Relaxed point defects in HfZrO4 (P21/c)

Each is one defect in a periodic cell, named by the atoms that it adds and removes. Nearby atoms may have rearranged, and its site needn't be the most stable one. Unless it was free, the lattice is the bulk crystal's, which may come from another functional.

O in place of one Zr atom (Hf12O49Zr11, charge -2, atomic moments summing to 1.8 μB), loosely relaxed in r2SCAN+rVV10:
72
Lattice="0 -9.6801 0 8.0549 -4.8401 -5.3653 9.4102 0 5.3962" pbc="T T T"
Hf 8.102 -4.831 -5.292
O 6.801 -11.072 -4.529
O 6.826 -6.337 -4.531
O 7.977 -13.479 -3.638
O 11.144 -12.978 -3.477
O 8.185 -8.672 -3.512
O 11.095 -8.207 -3.496
Hf 6.95 -12.116 -2.696
Hf 12.721 -12.135 -2.677
Zr 4.015 -9.739 -2.67
Zr 9.856 -9.699 -2.677
Hf 6.801 -7.331 -2.741
Hf 12.722 -7.249 -2.687
O 9.442 -5.318 -2.422
O 8.594 -11.13 -1.875
O 2.829 -6.306 -1.85
O 8.708 -6.221 -1.93
O 5.77 -5.781 -1.881
O 5.734 -10.572 -1.84
O 11.536 -10.616 -1.818
O 11.712 -5.904 -1.708
O 7.093 -8.142 -0.858
O 15.761 -13.6 -0.794
O 12.882 -13.035 -0.808
O 4.166 -8.732 -0.824
O 9.976 -8.699 -0.806
O 15.808 -8.728 -0.786
O 12.918 -8.268 -0.839
O 4.177 -3.914 -0.812
O 7.036 -3.352 -0.833
O 10 -3.836 -0.591
Hf 11.602 -4.836 -0.075
Zr 14.579 -12.093 -0.001
Hf 5.834 -9.663 0.023
Hf 11.651 -9.669 0.026
Zr 14.525 -7.219 -0.023
Hf 5.812 -4.844 -0.011
Zr 2.884 -2.391 0.02
Zr 8.754 -2.45 -0.024
Zr 2.894 -7.344 0.127
Zr 8.737 -7.349 0.196
O 1.644 -1.003 0.607
O 13.302 -10.6 0.817
O 7.522 -10.534 0.795
O 4.629 -6.291 0.834
O 1.657 -5.759 0.811
O 7.539 -5.761 0.787
O 13.345 -5.774 0.844
O 4.635 -1.457 0.826
O 10.417 -11.091 0.879
O 10.414 -6.325 0.865
O 5.942 -3.905 1.834
O 5.978 -8.69 1.857
O 11.776 -8.696 1.872
O 14.653 -8.218 1.867
O 11.732 -3.899 1.886
O 8.81 -3.3 1.929
O 14.611 -3.271 1.919
O 8.903 -8.197 1.967
Zr 7.647 -9.731 2.73
Hf 10.624 -7.195 2.747
Zr 7.592 -4.814 2.705
Zr 13.406 -4.791 2.699
Hf 10.51 -2.429 2.691
O 12.222 -11.206 3.469
O 6.386 -6.302 3.507
O 9.314 -5.782 3.542
O 6.422 -1.538 3.457
O 9.311 -0.961 3.533
O 10.635 -8.201 4.539
O 10.65 -3.409 4.524
Hf 9.413 -4.823 5.383

O in place of one Zr atom (Hf12O49Zr11, charge -4), loosely relaxed in r2SCAN+rVV10:
72
Lattice="0 -9.6801 0 8.0549 -4.8401 -5.3653 9.4102 0 5.3962" pbc="T T T"
Hf 8.126 -14.495 -5.282
O 6.851 -6.299 -4.536
O 7.993 -13.434 -3.667
O 11.141 -12.967 -3.509
O 8.112 -8.788 -3.55
O 5.313 -8.175 -3.476
O 11.108 -8.203 -3.474
Hf 6.963 -12.126 -2.698
Hf 12.705 -12.132 -2.685
Zr 4.072 -9.68 -2.687
Zr 9.82 -9.641 -2.652
Hf 7.004 -7.189 -2.687
Hf 12.757 -7.211 -2.662
O 9.046 -6.863 -2.159
O 8.594 -11.13 -1.869
O 5.621 -5.823 -1.865
O 5.73 -10.593 -1.826
O 11.525 -10.621 -1.834
O 11.762 -5.868 -1.709
O 8.187 -5.782 -1.602
O 15.781 -13.574 -0.821
O 12.885 -13.016 -0.808
O 4.153 -8.737 -0.815
O 15.823 -8.724 -0.755
O 12.935 -8.27 -0.827
O 7.051 -8.172 -0.827
O 4.179 -3.901 -0.792
O 7.036 -3.372 -0.832
O 9.987 -8.802 -0.732
O 10.028 -3.795 -0.602
Zr 8.782 -7.161 -0.055
Hf 11.608 -4.81 -0.094
Zr 14.581 -12.105 0.003
Hf 11.666 -9.691 0.02
Hf 5.852 -9.643 0.02
Zr 14.551 -7.226 0.042
Hf 5.82 -4.865 -0.018
Zr 8.772 -2.462 -0.026
Zr 2.901 -2.355 0.039
Zr 2.875 -7.329 0.093
O 1.668 -0.973 0.574
O 7.499 -10.574 0.8
O 13.33 -10.602 0.834
O 4.619 -6.291 0.831
O 10.437 -6.29 0.845
O 1.676 -5.758 0.826
O 13.351 -5.752 0.846
O 4.638 -1.448 0.839
O 10.434 -11.101 0.892
O 16.208 -11.09 0.853
O 7.476 -5.79 0.904
O 8.875 -8.17 1.844
O 5.927 -3.883 1.819
O 5.955 -8.707 1.877
O 11.79 -8.688 1.858
O 11.724 -3.88 1.872
O 8.818 -3.298 1.942
O 14.614 -3.287 1.925
Zr 7.689 -9.684 2.686
Hf 10.54 -7.236 2.692
Zr 7.564 -4.791 2.716
Zr 13.375 -4.804 2.723
Hf 10.535 -2.414 2.708
O 12.252 -11.192 3.46
O 6.353 -6.274 3.534
O 12.16 -6.291 3.522
O 9.278 -5.799 3.517
O 6.474 -1.536 3.484
O 9.335 -0.93 3.519
O 10.621 -8.189 4.516
O 10.664 -3.414 4.532
Hf 9.424 -4.849 5.373

O in place of one Zr atom (Hf12O49Zr11, charge -6), loosely relaxed in r2SCAN+rVV10:
72
Lattice="0 -9.6801 0 8.0549 -4.8401 -5.3653 9.4102 0 5.3962" pbc="T T T"
Hf 8.091 -4.832 -5.266
O 6.818 -11.11 -4.511
O 7.945 -13.513 -3.611
O 8.082 -8.772 -3.569
O 11.064 -8.189 -3.499
Hf 6.942 -12.16 -2.656
Hf 6.928 -7.256 -2.659
Hf 12.723 -7.209 -2.679
Zr 9.772 -9.605 -2.64
Hf 12.429 -12.283 -2.462
O 8.603 -6.511 -2.041
O 8.626 -11.204 -1.893
O 11.533 -10.474 -1.901
O 5.652 -5.812 -1.877
O 5.724 -10.635 -1.823
O 11.687 -5.885 -1.745
O 10.852 -12.758 -1.073
O 15.882 -13.531 -0.86
O 4.152 -8.745 -0.894
O 13.157 -13.284 -0.783
O 15.781 -8.773 -0.785
O 9.955 -8.691 -0.787
O 12.883 -8.256 -0.823
O 6.994 -8.164 -0.814
O 4.123 -3.946 -0.822
O 7.038 -3.441 -0.837
O 9.419 -4.785 -0.215
Zr 9.008 -2.797 -0.193
Zr 8.883 -6.879 -0.128
Hf 11.504 -4.805 -0.135
Zr 14.617 -12.124 -0.043
Hf 11.59 -9.66 0.023
Hf 5.872 -9.631 0.034
Zr 2.931 -7.299 0.046
Zr 14.521 -7.218 0.01
Hf 5.738 -4.899 0.007
Zr 2.88 -2.379 0.01
O 1.617 -1.042 0.539
O 7.483 -10.602 0.774
O 13.269 -10.645 0.764
O 16.2 -6.322 0.839
O 1.663 -5.751 0.811
O 13.32 -5.777 0.831
O 4.598 -1.477 0.81
O 10.361 -11.107 0.883
O 10.68 -6.502 0.903
O 4.558 -6.298 0.895
O 7.356 -5.868 0.88
O 3.058 -8.268 1.706
O 14.647 -8.252 1.842
O 8.84 -8.147 1.812
O 5.894 -3.895 1.823
O 11.675 -3.879 1.823
O 5.867 -8.754 1.903
O 11.737 -8.822 1.921
O 8.803 -3.353 1.924
O 14.585 -3.289 1.922
Zr 7.659 -9.668 2.597
Zr 13.48 -9.764 2.677
Hf 10.496 -7.338 2.713
Zr 7.497 -4.854 2.711
Zr 13.326 -4.813 2.651
Hf 10.453 -2.407 2.696
O 12.232 -11.255 3.432
O 6.247 -6.311 3.516
O 12.139 -6.302 3.482
O 9.228 -5.857 3.516
O 6.435 -1.541 3.465
O 9.292 -0.948 3.514
O 10.621 -3.45 4.497
O 10.638 -8.221 4.569
Hf 9.412 -4.881 5.356

O in place of one Zr atom (Hf12O49Zr11, charge -1, atomic moments summing to 0.9 μB), loosely relaxed in r2SCAN+rVV10:
72
Lattice="0 -9.6801 0 8.0549 -4.8401 -5.3653 9.4102 0 5.3962" pbc="T T T"
Hf 8.104 -4.824 -5.291
O 6.824 -6.339 -4.525
O 7.98 -13.486 -3.623
O 11.176 -12.993 -3.482
O 8.185 -8.674 -3.505
O 11.111 -8.217 -3.513
Hf 6.784 -7.36 -2.75
Hf 6.949 -12.108 -2.692
Hf 12.738 -12.117 -2.673
Zr 9.863 -9.706 -2.683
O 9.427 -5.308 -2.446
O 8.602 -11.129 -1.876
O 8.712 -6.205 -1.939
O 5.776 -5.787 -1.89
O 5.74 -10.564 -1.837
O 11.555 -10.596 -1.819
O 2.839 -6.301 -1.845
O 11.649 -6.058 -1.606
O 7.086 -8.133 -0.855
O 15.757 -13.607 -0.784
O 12.875 -13.061 -0.821
O 4.169 -8.724 -0.838
O 9.96 -8.708 -0.808
O 15.789 -8.726 -0.799
O 12.849 -8.183 -0.843
O 4.201 -3.906 -0.808
O 7.041 -3.354 -0.83
O 10.014 -3.828 -0.607
Zr 8.741 -12.117 -0.024
Zr 14.574 -12.098 0
Hf 11.631 -9.669 0.037
Hf 17.458 -9.657 0.03
Hf 5.835 -9.639 0.018
Zr 14.536 -7.176 -0.04
Hf 5.831 -4.875 -0.031
Hf 11.588 -4.772 0.022
Zr 2.872 -2.394 0.006
Zr 2.889 -7.345 0.12
Zr 8.743 -7.364 0.202
O 1.64 -1.008 0.604
O 13.3 -10.584 0.79
O 7.517 -10.537 0.792
O 4.626 -6.287 0.831
O 1.648 -5.763 0.81
O 7.55 -5.771 0.778
O 13.345 -5.751 0.845
O 10.412 -11.089 0.88
O 16.208 -11.078 0.865
O 10.41 -6.316 0.878
O 4.621 -1.432 0.851
O 5.994 -8.666 1.847
O 14.641 -8.216 1.838
O 5.958 -3.929 1.832
O 11.774 -8.698 1.874
O 11.723 -3.896 1.898
O 8.812 -3.306 1.922
O 14.604 -3.259 1.926
O 8.914 -8.197 1.975
Hf 4.742 -2.497 2.595
Zr 7.636 -9.711 2.729
Zr 13.428 -9.741 2.716
Zr 7.64 -4.852 2.703
Zr 13.422 -4.793 2.716
Hf 10.487 -2.409 2.708
Hf 10.643 -7.201 2.759
O 6.395 -1.519 3.436
O 12.223 -11.21 3.46
O 6.404 -6.306 3.507
O 9.295 -0.962 3.542
O 9.327 -5.781 3.552
O 10.634 -8.205 4.543
O 10.644 -3.409 4.525

O in place of one Zr atom (Hf12O49Zr11, charge -3, atomic moments summing to 0.9 μB), loosely relaxed in r2SCAN+rVV10:
72
Lattice="0 -9.6801 0 8.0549 -4.8401 -5.3653 9.4102 0 5.3962" pbc="T T T"
Hf 8.126 -4.819 -5.278
O 6.838 -6.31 -4.546
O 7.994 -13.465 -3.64
O 11.145 -12.971 -3.491
O 8.13 -8.759 -3.524
O 5.291 -8.179 -3.495
O 11.099 -8.203 -3.482
Hf 6.96 -12.128 -2.695
Hf 12.721 -12.134 -2.683
Zr 4.053 -9.705 -2.677
Zr 9.845 -9.686 -2.664
Hf 6.903 -7.241 -2.738
Hf 12.737 -7.214 -2.678
O 9.082 -6.719 -2.18
O 8.599 -11.143 -1.869
O 5.661 -5.821 -1.861
O 5.74 -10.577 -1.836
O 11.535 -10.623 -1.825
O 11.719 -5.884 -1.713
O 8.274 -5.734 -1.677
O 7.096 -8.137 -0.854
O 15.779 -13.576 -0.814
O 12.882 -13.023 -0.809
O 9.977 -8.776 -0.755
O 4.17 -8.728 -0.818
O 15.813 -8.725 -0.763
O 12.922 -8.265 -0.835
O 4.167 -3.905 -0.8
O 7.027 -3.368 -0.829
O 9.989 -3.847 -0.605
Hf 11.606 -4.809 -0.099
Zr 14.586 -12.1 0.005
Hf 11.657 -9.684 0.024
Hf 5.864 -9.642 0.013
Zr 14.525 -7.222 0.003
Hf 5.797 -4.846 -0.006
Zr 8.764 -2.468 -0.023
Zr 2.889 -2.356 0.032
Zr 2.89 -7.338 0.112
Zr 8.795 -7.21 0.057
O 1.655 -0.986 0.618
O 7.512 -10.559 0.798
O 13.325 -10.595 0.829
O 4.615 -6.285 0.84
O 1.669 -5.761 0.816
O 13.349 -5.758 0.841
O 4.641 -1.445 0.826
O 10.432 -11.112 0.878
O 16.215 -11.092 0.859
O 10.447 -6.296 0.864
O 7.485 -5.786 0.872
O 5.928 -3.888 1.831
O 5.968 -8.696 1.863
O 11.782 -8.695 1.867
O 8.885 -8.166 1.864
O 11.728 -3.882 1.876
O 8.814 -3.3 1.943
O 14.614 -3.284 1.924
Zr 7.68 -9.699 2.701
Hf 10.575 -7.223 2.725
Zr 7.57 -4.801 2.718
Zr 13.38 -4.8 2.713
Hf 10.523 -2.421 2.702
O 12.237 -11.187 3.469
O 6.366 -6.285 3.529
O 12.187 -6.299 3.53
O 9.29 -5.797 3.532
O 6.447 -1.523 3.471
O 9.333 -0.932 3.518
O 10.632 -8.198 4.532
O 10.653 -3.407 4.531
Hf 9.419 -4.836 5.379

O in place of one Zr atom (Hf12O49Zr11, charge -5, atomic moments summing to 0.9 μB), loosely relaxed in r2SCAN+rVV10:
72
Lattice="0 -9.6801 0 8.0549 -4.8401 -5.3653 9.4102 0 5.3962" pbc="T T T"
Hf 8.156 -14.495 -5.263
O 6.861 -6.285 -4.524
O 8.019 -13.429 -3.645
O 7.968 -8.839 -3.617
O 11.154 -12.924 -3.52
O 5.284 -8.174 -3.489
O 11.169 -8.237 -3.514
O 5.227 -3.285 -3.461
Hf 6.991 -12.078 -2.714
Hf 12.7 -12.056 -2.697
Zr 4.069 -9.649 -2.669
Hf 7.036 -7.183 -2.664
Zr 9.711 -9.382 -2.586
O 9.07 -7.253 -2.173
O 8.595 -11.052 -1.869
O 11.499 -10.566 -1.861
O 5.533 -5.887 -1.923
O 5.721 -10.583 -1.822
O 11.759 -5.917 -1.713
O 7.922 -5.746 -1.431
O 15.775 -13.599 -0.798
O 12.856 -13 -0.831
O 4.125 -8.729 -0.796
O 15.859 -8.701 -0.753
O 12.979 -8.296 -0.839
O 7.008 -8.199 -0.799
O 4.251 -3.91 -0.803
O 7.047 -3.312 -0.841
O 9.999 -8.844 -0.582
O 10 -3.812 -0.617
Zr 8.801 -12.089 -0.052
Zr 8.781 -7.145 -0.094
Hf 5.972 -4.941 -0.125
Hf 11.598 -4.819 -0.121
Zr 14.567 -12.134 0.008
Hf 11.712 -9.727 -0.005
Hf 5.829 -9.627 0.04
Zr 2.95 -2.382 0.013
Zr 2.874 -7.245 0.1
Zr 14.572 -7.211 0.064
O 1.669 -1.026 0.568
O 16.217 -11.131 0.805
O 7.49 -10.571 0.814
O 4.667 -6.281 0.795
O 10.442 -6.29 0.84
O 13.355 -5.727 0.824
O 4.635 -1.447 0.848
O 10.471 -11.129 0.89
O 13.348 -10.625 0.869
O 1.69 -5.7 0.876
O 7.493 -5.844 0.994
O 5.95 -3.89 1.75
O 11.715 -3.873 1.84
O 5.946 -8.696 1.902
O 11.791 -8.692 1.857
O 8.868 -8.178 1.87
O 8.816 -3.277 1.926
Zr 7.687 -9.668 2.687
Hf 10.527 -7.249 2.673
Zr 13.356 -4.775 2.726
Zr 7.541 -4.746 2.728
Hf 4.74 -2.399 2.686
Hf 10.528 -2.416 2.71
O 12.259 -11.208 3.455
O 12.121 -6.254 3.521
O 9.261 -5.802 3.486
O 6.488 -1.552 3.477
O 9.349 -0.924 3.526
O 6.338 -6.237 3.575
O 10.622 -8.164 4.535
O 10.703 -3.449 4.512
Hf 9.455 -4.894 5.34

Hf in place of one O atom (Hf13O47Zr12, charge +2), loosely relaxed in r2SCAN+rVV10:
72
Lattice="0 -9.6801 0 8.0549 -4.8401 -5.3653 9.4102 0 5.3962" pbc="T T T"
Hf 8.013 -9.681 -5.308
O 6.855 -11.21 -4.481
O 8.154 -13.631 -3.503
O 11.072 -12.979 -3.463
O 5.282 -8.156 -3.45
O 11.051 -8.063 -3.443
O 8.101 -8.838 -3.315
Zr 10.243 -9.844 -2.885
Hf 6.879 -12.326 -2.696
Hf 12.782 -7.245 -2.653
Hf 6.915 -7.088 -2.722
Zr 9.916 -4.865 -2.718
Hf 12.798 -12.152 -2.637
O 2.872 -11.231 -1.912
O 8.644 -6.324 -1.908
O 5.711 -5.713 -1.865
O 11.693 -10.651 -1.755
O 5.928 -10.543 -1.839
O 11.596 -5.746 -1.848
Hf 7.927 -9.771 -1.402
O 15.791 -13.606 -0.83
O 12.879 -13.052 -0.785
O 9.803 -8.858 -0.837
O 4.06 -8.81 -0.833
O 12.776 -8.164 -0.786
O 9.973 -3.985 -0.783
O 7.022 -3.433 -0.815
O 1.177 -3.338 -0.773
O 15.733 -8.806 -0.691
O 6.924 -8.022 -0.738
O 4.119 -3.94 -0.74
Zr 14.58 -12.093 0.007
Zr 2.902 -7.303 -0.043
Zr 14.499 -7.278 0.037
Zr 8.783 -7.091 0.019
Hf 11.708 -4.846 0.015
Zr 2.898 -2.402 0
Hf 11.564 -9.68 0.085
Hf 5.655 -9.59 0.119
Hf 5.778 -4.864 0.059
Zr 8.725 -2.672 0.087
O 7.567 -10.514 0.614
O 1.691 -5.773 0.679
O 13.302 -10.581 0.774
O 16.253 -6.312 0.818
O 7.555 -5.661 0.831
O 4.617 -1.48 0.844
O 1.706 -0.87 0.757
O 10.391 -11.196 0.853
O 4.604 -6.356 0.858
O 10.479 -6.318 0.864
O 13.345 -5.75 0.856
O 8.847 -8.167 1.848
O 11.757 -8.759 1.924
O 5.882 -3.919 1.891
O 11.686 -3.92 1.879
O 14.561 -3.316 1.916
O 5.926 -8.788 1.952
O 8.795 -3.292 2.044
Zr 13.497 -9.718 2.649
Zr 7.69 -9.724 2.657
Hf 10.498 -7.265 2.726
Hf 10.549 -2.418 2.726
Zr 7.589 -4.836 2.778
Zr 13.351 -4.825 2.758
O 6.408 -6.375 3.487
O 12.197 -6.364 3.497
O 6.442 -1.542 3.48
O 9.37 -0.914 3.525
O 9.298 -5.783 3.592
O 10.601 -8.192 4.566
Hf 9.411 -9.672 5.358

Hf in place of one O atom (Hf13O47Zr12, charge +4), loosely relaxed in r2SCAN+rVV10:
72
Lattice="0 -9.6801 0 8.0549 -4.8401 -5.3653 9.4102 0 5.3962" pbc="T T T"
Hf 8.004 -9.7 -5.317
O 6.829 -11.199 -4.475
O 8.136 -13.618 -3.501
O 11.092 -13 -3.477
O 5.322 -8.168 -3.45
O 11.112 -8.166 -3.475
O 8.211 -8.906 -3.312
Zr 10.485 -9.961 -3.045
Hf 6.865 -12.308 -2.698
Hf 6.865 -7.016 -2.703
Zr 9.884 -4.831 -2.692
Hf 12.818 -12.19 -2.62
Hf 12.78 -7.23 -2.602
O 2.867 -11.211 -1.9
O 8.615 -6.322 -1.885
O 11.554 -5.759 -1.851
O 6.021 -10.506 -1.8
O 5.682 -5.727 -1.788
O 11.711 -10.725 -1.688
Hf 8.016 -9.668 -1.484
O 9.809 -8.953 -0.957
O 15.811 -13.59 -0.854
O 12.901 -13.087 -0.797
O 4.127 -8.803 -0.838
O 12.771 -8.166 -0.776
O 6.958 -8.115 -0.768
O 9.961 -3.972 -0.761
O 4.104 -3.886 -0.772
O 7.011 -3.381 -0.795
O 1.167 -3.345 -0.776
O 15.73 -8.806 -0.696
Zr 2.903 -7.345 -0.07
Zr 14.58 -12.088 0.006
Zr 14.505 -7.273 0.04
Hf 11.714 -4.85 0.011
Zr 2.844 -2.39 -0.012
Hf 11.56 -9.687 0.088
Zr 8.758 -7 0.065
Hf 5.72 -4.767 0.094
Zr 8.733 -2.639 0.111
Hf 5.601 -9.694 0.164
O 7.565 -10.477 0.52
O 1.646 -5.847 0.638
O 13.296 -10.591 0.777
O 16.244 -6.3 0.832
O 7.464 -5.695 0.83
O 1.688 -0.883 0.796
O 10.37 -11.174 0.874
O 10.479 -6.33 0.856
O 13.341 -5.757 0.867
O 4.576 -1.508 0.871
O 4.362 -6.115 1.025
O 8.875 -8.186 1.804
O 5.953 -8.772 1.896
O 11.784 -8.757 1.925
O 5.914 -3.864 1.913
O 11.684 -3.918 1.871
O 14.579 -3.325 1.919
O 8.806 -3.312 2.016
Zr 13.491 -9.703 2.624
Zr 7.713 -9.705 2.675
Hf 10.503 -7.267 2.733
Hf 10.55 -2.417 2.725
Zr 7.575 -4.828 2.802
Zr 13.324 -4.817 2.756
O 6.41 -6.386 3.478
O 12.204 -6.375 3.496
O 6.431 -1.511 3.484
O 9.356 -0.926 3.53
O 9.292 -5.796 3.582
O 10.621 -8.224 4.554
Hf 9.412 -9.675 5.363

Hf in place of one O atom (Hf13O47Zr12, charge +6), loosely relaxed in r2SCAN+rVV10:
72
Lattice="0 -9.6801 0 8.0549 -4.8401 -5.3653 9.4102 0 5.3962" pbc="T T T"
O 7.175 -11.411 -4.453
O 6.821 -6.28 -4.46
Hf 9.121 -12.15 -4.144
O 10.884 -12.954 -3.558
O 8.07 -8.797 -3.463
O 5.368 -3.404 -3.504
O 10.983 -8 -3.413
Hf 12.655 -12.108 -2.577
Zr 9.854 -9.432 -2.571
Hf 6.867 -7.319 -2.629
Zr 10.138 -5.235 -2.596
Hf 6.611 -11.934 -2.469
O 8.658 -11.439 -2.229
O 11.441 -10.605 -1.865
O 8.578 -6.335 -1.903
O 5.571 -10.529 -1.789
O 11.716 -5.873 -1.684
O 5.404 -6.055 -1.596
O 9.999 -3.999 -0.929
O 7.071 -3.421 -0.926
O 15.842 -13.683 -0.788
O 4.117 -8.742 -0.788
O 15.746 -8.746 -0.779
O 12.876 -8.268 -0.828
O 7.03 -8.224 -0.79
O 4.147 -3.888 -0.79
O 12.874 -13.036 -0.742
O 9.958 -8.754 -0.711
O 1.112 -8.164 -0.615
Zr 3.554 -6.946 -0.37
Zr 14.589 -12.165 -0.053
Hf 11.68 -9.729 0.004
Zr 14.468 -7.256 0.048
Zr 8.802 -2.503 -0.013
Zr 2.957 -2.354 -0.043
Hf 5.798 -9.65 0.076
Zr 8.686 -7.242 0.076
Hf 5.879 -4.767 0.051
Hf 11.604 -4.834 0.125
O 7.484 -10.641 0.721
O 1.849 -5.672 0.686
O 10.467 -11.247 0.763
O 7.506 -5.729 0.794
O 13.314 -5.739 0.822
O 1.599 -0.816 0.826
O 13.391 -10.623 0.86
O 10.373 -6.281 0.94
O 4.557 -1.431 0.89
O 4.731 -6.198 1.03
O 5.997 -3.861 1.85
O 8.912 -3.435 1.794
O 11.624 -8.76 1.871
O 5.801 -8.748 1.892
O 14.624 -8.181 1.921
O 8.752 -8.142 1.935
O 11.813 -3.878 1.92
Zr 7.512 -9.675 2.637
Hf 10.562 -2.461 2.616
Zr 13.296 -9.611 2.666
Hf 10.425 -7.266 2.743
Zr 7.634 -4.901 2.7
Zr 13.48 -4.813 2.656
Hf 4.817 -2.478 2.694
O 9.249 -1.024 3.327
O 12.129 -6.281 3.36
O 12.134 -11.121 3.525
O 6.339 -6.368 3.497
O 6.406 -1.518 3.514
O 9.287 -5.777 3.643
O 10.562 -3.228 4.598
Hf 9.378 -0.339 5.108
Hf 9.358 -4.618 5.34

Hf in place of one O atom (Hf13O47Zr12, charge -2), loosely relaxed in r2SCAN+rVV10:
72
Lattice="0 -9.6801 0 8.0549 -4.8401 -5.3653 9.4102 0 5.3962" pbc="T T T"
Hf 7.982 -4.862 -5.313
O 6.788 -6.296 -4.507
O 6.927 -11.044 -4.442
Hf 8.838 -12.19 -3.928
O 8.179 -8.633 -3.541
O 5.255 -8.188 -3.476
O 11.099 -8.112 -3.462
O 10.954 -12.887 -3.381
Zr 9.859 -9.575 -2.666
Hf 6.907 -7.254 -2.658
Zr 9.766 -4.854 -2.661
Hf 12.79 -12.172 -2.585
Hf 6.668 -12.276 -2.505
O 8.515 -11.042 -1.992
O 5.716 -10.583 -1.852
O 11.539 -10.619 -1.86
O 8.57 -6.335 -1.854
O 11.689 -5.747 -1.862
O 5.718 -5.758 -1.84
O 15.67 -13.707 -0.924
O 4.113 -8.814 -0.798
O 10.005 -8.716 -0.773
O 15.792 -8.729 -0.789
O 7.027 -8.185 -0.81
O 12.844 -8.187 -0.821
O 12.895 -13.032 -0.735
O 1.083 -8.075 -0.704
O 4.089 -4 -0.747
O 6.93 -3.348 -0.654
O 9.988 -4.068 -0.622
Zr 8.797 -12.168 -0.224
Zr 3.065 -7.202 -0.061
Zr 14.783 -12.153 0.017
Hf 5.844 -9.681 0.013
Hf 11.69 -9.72 -0.005
Zr 14.526 -7.281 0.027
Zr 8.761 -7.238 0.025
Hf 11.713 -4.886 -0.018
Zr 2.877 -2.382 -0.014
Hf 5.778 -4.878 0.065
O 10.454 -11.191 0.744
O 7.523 -10.615 0.706
O 1.829 -5.552 0.689
O 13.389 -10.567 0.777
O 7.521 -5.751 0.812
O 4.635 -1.505 0.787
O 1.603 -1.054 0.783
O 4.707 -6.378 0.914
O 10.462 -6.367 0.885
O 13.357 -5.798 0.859
O 5.884 -8.807 1.884
O 11.698 -8.801 1.902
O 8.815 -8.186 1.882
O 5.893 -3.951 1.907
O 11.703 -3.954 1.872
O 8.815 -3.309 1.861
O 14.458 -3.305 1.921
Zr 7.707 -9.819 2.62
Hf 10.519 -2.429 2.607
Zr 13.443 -9.726 2.675
Hf 10.486 -7.318 2.733
Zr 7.635 -4.815 2.684
Zr 13.356 -4.85 2.743
Hf 4.725 -2.39 2.662
O 9.422 -10.588 3.447
O 12.183 -6.392 3.427
O 12.253 -11.238 3.45
O 6.411 -6.355 3.499
O 6.459 -1.581 3.476
O 9.304 -5.785 3.557
O 10.604 -3.318 4.48
Hf 9.425 -4.726 5.378

Hf in place of one O atom (Hf13O47Zr12, charge -4), loosely relaxed in r2SCAN+rVV10:
72
Lattice="0 -9.6801 0 8.0549 -4.8401 -5.3653 9.4102 0 5.3962" pbc="T T T"
Hf 8.015 -9.711 -5.195
O 7.982 -13.637 -3.658
O 11.074 -8.187 -3.47
O 11.036 -12.895 -3.429
O 8.17 -8.624 -3.439
O 5.235 -8.145 -3.444
O 5.165 -3.277 -3.411
Zr 10.118 -10.017 -2.826
Hf 6.914 -7.135 -2.683
Hf 7.14 -12.121 -2.633
Hf 12.69 -7.276 -2.629
Zr 4.012 -4.769 -2.635
Zr 9.702 -4.555 -2.568
O 5.893 -10.43 -1.991
O 11.537 -5.765 -1.878
O 11.794 -10.648 -1.766
O 8.556 -6.212 -1.847
O 5.703 -5.696 -1.845
Hf 7.995 -9.713 -1.442
O 9.941 -8.671 -0.858
O 15.795 -13.648 -0.801
O 12.876 -13.107 -0.826
O 4.049 -8.87 -0.788
O 12.789 -8.155 -0.758
O 6.881 -3.357 -0.763
O 1.158 -3.345 -0.761
O 15.75 -8.801 -0.696
O 6.819 -7.986 -0.719
O 4.049 -3.983 -0.709
O 10.049 -4.007 -0.568
Zr 8.771 -12.14 -0.175
Zr 2.972 -7.284 -0.066
Hf 11.493 -9.719 0.032
Zr 14.524 -7.306 0.043
Zr 8.734 -7.18 -0.001
Hf 11.722 -4.952 -0.027
Zr 14.566 -12.182 0.091
Hf 5.718 -9.684 0.059
Hf 5.806 -4.791 0.072
Zr 2.82 -2.414 0.055
O 1.73 -5.79 0.581
O 16.221 -11.218 0.746
O 7.684 -10.397 0.697
O 13.317 -10.594 0.767
O 4.649 -6.389 0.83
O 16.247 -6.34 0.81
O 4.654 -1.565 0.82
O 1.71 -0.873 0.829
O 10.489 -6.366 0.864
O 7.514 -5.689 0.855
O 13.412 -5.748 0.872
O 10.526 -11.202 0.951
O 5.877 -8.825 1.914
O 11.735 -8.76 1.894
O 8.82 -8.143 1.912
O 11.702 -3.968 1.884
O 5.858 -3.959 1.967
O 8.77 -3.329 2.001
Zr 13.443 -9.768 2.655
Zr 7.641 -9.739 2.672
Hf 4.805 -7.288 2.711
Hf 10.51 -7.262 2.717
Hf 10.478 -2.532 2.691
Zr 7.648 -4.845 2.755
O 12.246 -11.251 3.505
O 6.464 -6.426 3.51
O 12.242 -6.398 3.462
O 6.395 -1.545 3.477
O 9.325 -0.978 3.486
O 9.361 -5.758 3.568
O 10.638 -8.236 4.547
Hf 9.464 -0.07 5.341
